Crystal record: Rb2PdCuCl6 (Fm-3m)

This crystal was built from Cs2PdCuCl6 (I4/mmm; itself a constructed crystal) by replacing Cs by Rb.

r2SCAN: meta-GGA DFT, gave the structure
HSE06: hybrid DFT, relaxed for itself
PBEsol: plane-wave DFT, relaxed for itself

Computing times, on virtual CPUs of a shared Intel Xeon server
Method | k-points | One run
r2SCAN | 6×6×6 | 78 s on 1 CPU
PBEsol | 6×6×6 | 43 s on 1 CPU
HISS | 6×6×6 | 1.7 min on 8 CPUs
HSE06 | 6×6×6 | 1.7 min on 8 CPUs
One run is the wall time to compute the 10-atom cell from scratch, at fixed geometry with those k-points, plus any analysis of its bands, orbitals and charges, which differs between methods.

A machine-learned potential finds that this structure, once disturbed, distorts and gains at least 6 meV per atom. HSE06 tends to make a metal's bands too wide and its moments too large, so a GGA is often nearer to measurement. The density of states is a broadened average over interpolated bands, and can be 20% or more from the value at the Fermi level itself.

The crystal is cubic (Fm-3m). Its primitive cell in POSCAR format:
Rb2PdCuCl6
1.0
-3.4633 3.4633 4.8979
3.4633 -3.4633 4.8979
3.4633 3.4633 -4.8979
Cl Cu Pd Rb
6 1 1 2
Direct
0.2487 0.2487 0
0.7513 0.7513 0
0.2487 0.2487 0.4974
0.7513 0.7513 0.5026
0.2487 0.7513 0
0.7513 0.2487 0
0 0 0
0.5 0.5 0
0.75 0.25 0.5
0.25 0.75 0.5

Property | r2SCAN | HSE06 | PBEsol
Formation energy (eV/atom) | −1.359 | −1.176 | −1.188
Volume per atom (Å³) | 23.50 | 23.88 | 22.68
Bulk modulus (GPa) | n/a | n/a | 47
Density of states within 0.4 eV of E_F (states/eV per atom) | 0.24 | 0.21 | 0.22
Shear modulus (GPa) | n/a | n/a | 13

It has no band gap in r2SCAN, and the states at the Fermi level are mainly Cl p and Pd d. It has none in HISS or HSE06 either. PBEsol+DMFT in the program w2dynamics has no result, as it moved more charge than its fixed density allows.

At 0 K, r2SCAN finds it unstable, with imaginary vibration at the zone centre (down to 71i cm⁻¹), though PBEsol finds no imaginary vibration at the zone centre.